Relaxed surfaces of CoPt (P4/mmm)

Miller indices refer to the conventional cell with roughly a = 2.7 Å, c = 3.7 Å. A slab's termination, or an adsorbate's site, needn't be the most stable one. Unless it was free, the lattice is the bulk crystal's, which may come from another functional.

A (101) slab (7 Co and 7 Pt atoms, net moment 17.2 μB), relaxed in r2SCAN:
14
Lattice="2.6754 0 0 0 4.5916 0 0 0 27.2659" pbc="T T F"
Pt 1.338 0.748 7.107
Co 0 2.982 7.202
Co 0 1.408 9.276
Pt 1.338 3.726 9.285
Pt 1.338 2.209 11.461
Co 0 4.498 11.458
Pt 1.338 0.652 13.633
Co 0 2.948 13.633
Co 0 1.397 15.808
Pt 1.338 3.686 15.805
Pt 1.338 2.169 17.981
Co 0 4.487 17.99
Co 0 2.913 20.064
Pt 1.338 0.556 20.159

A (100) slab (12 Co and 12 Pt atoms, net moment 29.5 μB), relaxed in r2SCAN:
24
Lattice="2.6754 0 0 0 7.4632 0 0 0 30.2725" pbc="T T F"
Co 0 0 7.388
Pt 1.338 1.894 8.445
Pt 1.338 5.569 8.445
Co 0 0 9.755
Co 0 3.732 9.822
Pt 1.338 1.864 11.136
Pt 1.338 5.6 11.136
Co 0 0 12.493
Co 0 3.732 12.488
Pt 1.338 1.867 13.797
Pt 1.338 5.596 13.797
Co 0 0 15.136
Co 0 3.732 15.136
Pt 1.338 1.865 16.475
Pt 1.338 5.599 16.475
Co 0 0 17.784
Co 0 3.732 17.779
Pt 1.338 1.868 19.137
Pt 1.338 5.595 19.137
Co 0 0 20.451
Co 0 3.732 20.518
Pt 1.338 1.837 21.827
Pt 1.338 5.626 21.827
Co 0 3.732 22.885

A (201) slab (18 Co and 18 Pt atoms, net moment 44.4 μB), relaxed in r2SCAN:
36
Lattice="2.6754 0 0 0 15.8564 0 0 0 25.5531" pbc="T T F"
Co 0 15.679 7.346
Pt 1.338 13.555 7.727
Pt 1.338 5.655 7.806
Co 0 3.518 8.53
Co 0 11.391 8.488
Pt 1.338 1.335 8.895
Pt 1.338 9.243 8.999
Co 0 7.012 9.613
Co 0 14.895 9.588
Pt 1.338 4.842 10.32
Pt 1.338 12.72 10.291
Co 0 2.571 10.901
Co 0 10.484 10.878
Pt 1.338 0.36 11.467
Pt 1.338 8.282 11.53
Co 0 6.122 12.239
Co 0 14.043 12.168
Pt 1.338 3.915 12.777
Pt 1.338 11.843 12.777
Co 0 1.708 13.314
Co 0 9.643 13.385
Pt 1.338 15.404 14.024
Pt 1.338 7.469 14.086
Co 0 5.259 14.652
Co 0 13.202 14.675
Pt 1.338 2.987 15.234
Pt 1.338 10.966 15.262
Co 0 0.818 15.94
Co 0 8.791 15.966
Pt 1.338 14.443 16.554
Pt 1.338 6.494 16.658
Co 0 4.311 17.023
Co 0 12.295 17.065
Pt 1.338 2.175 17.748
Pt 1.338 10.131 17.826
Co 0 8.007 18.207
